Relaxed crystal structures

Sr3Sc4O9 (R32), relaxed in r2SCAN:
{"group": "R32", "cell": {"a": 5.672, "c": 23.577}, "sites": [["Sr", "3a", 0, 0, 0], ["Sr", "6c", 0, 0, 0.4157], ["Sc", "6c", 0, 0, 0.1569], ["Sc", "6c", 0, 0, 0.2819], ["O", "9d", 0.4397, 0, 0], ["O", "18f", 0.0104, 0.5667, 0.4432]]}

Sr3Y4O9 (R32), relaxed in r2SCAN:
{"group": "R32", "cell": {"a": 5.954, "c": 25.222}, "sites": [["Sr", "3a", 0, 0, 0], ["Sr", "6c", 0, 0, 0.4121], ["Y", "6c", 0, 0, 0.1552], ["Y", "6c", 0, 0, 0.2814], ["O", "9d", 0.4082, 0, 0], ["O", "18f", 0.0152, 0.6066, 0.4436]]}

Ra3Y4O9 (R32), relaxed in r2SCAN:
{"group": "R32", "cell": {"a": 6.162, "c": 25.576}, "sites": [["Ra", "3a", 0, 0, 0], ["Ra", "6c", 0, 0, 0.4188], ["Y", "6c", 0, 0, 0.1572], ["Y", "6c", 0, 0, 0.2817], ["O", "9d", 0.4592, 0, 0], ["O", "18f", 0.0128, 0.5413, 0.4438]]}

Ca3Sc4O9 (R32), relaxed in r2SCAN:
{"group": "R32", "cell": {"a": 5.534, "c": 23.368}, "sites": [["Ca", "3a", 0, 0, 0], ["Ca", "6c", 0, 0, 0.4106], ["Sc", "6c", 0, 0, 0.1553], ["Sc", "6c", 0, 0, 0.2811], ["O", "9d", 0.409, 0, 0], ["O", "18f", 0.0119, 0.6047, 0.443]]}
